Relaxed point defects in ZrSe2 (P-3m1)

Each is one defect in a periodic cell, named by the atoms that it adds and removes. Nearby atoms may have rearranged, and its site needn't be the most stable one. Unless it was free, the lattice is the bulk crystal's, which may come from another functional.

One interstitial Cd atom (CdSe36Zr18, charge +2), loosely relaxed in r2SCAN+rVV10:
55
Lattice="11.3648 0 0 5.6824 9.8422 0 0 0 12.3665" pbc="T T T"
Zr 5.68 3.284 0.03
Se 3.766 2.176 1.539
Se 7.596 2.178 1.542
Se 11.365 2.208 1.463
Se 5.683 5.496 1.543
Se 9.457 5.465 1.525
Se 13.269 5.47 1.527
Se 7.589 8.745 1.465
Se 15.141 8.745 1.462
Se 11.368 8.763 1.535
Cd 11.363 0 3.089
Se 11.372 4.344 4.632
Se 7.589 4.378 4.644
Se 9.455 7.672 4.633
Se 13.277 7.666 4.641
Se 1.903 1.1 4.712
Se 5.688 1.079 4.65
Se 9.468 1.111 4.716
Se 3.784 4.38 4.65
Se 5.694 7.633 4.713
Zr 11.363 6.555 6.146
Zr 5.689 3.283 6.208
Zr 7.627 6.534 6.247
Zr 9.508 9.832 6.249
Zr 9.469 3.337 6.253
Zr 13.27 3.324 6.252
Zr 15.121 6.535 6.252
Zr 13.219 9.827 6.252
Zr 17.041 9.835 6.437
Se 3.795 2.187 7.784
Se 7.584 2.185 7.78
Se 11.369 2.227 7.829
Se 5.688 5.47 7.777
Se 9.504 5.485 7.812
Se 13.234 5.487 7.798
Se 7.62 8.726 7.832
Se 11.371 8.711 7.791
Se 15.12 8.725 7.839
Se 1.936 1.12 10.712
Se 5.681 1.135 10.742
Se 9.429 1.114 10.709
Se 3.818 4.36 10.74
Se 7.549 4.363 10.745
Se 5.678 7.618 10.706
Se 11.363 4.379 10.763
Se 9.467 7.66 10.759
Se 13.259 7.66 10.761
Zr 0.007 0.01 12.107
Zr 3.84 0.016 12.292
Zr 7.533 0.017 12.294
Zr 1.933 3.318 12.29
Zr 9.432 3.307 12.296
Zr 3.785 6.522 12.289
Zr 7.577 6.522 12.292
Zr 11.361 6.565 12.335
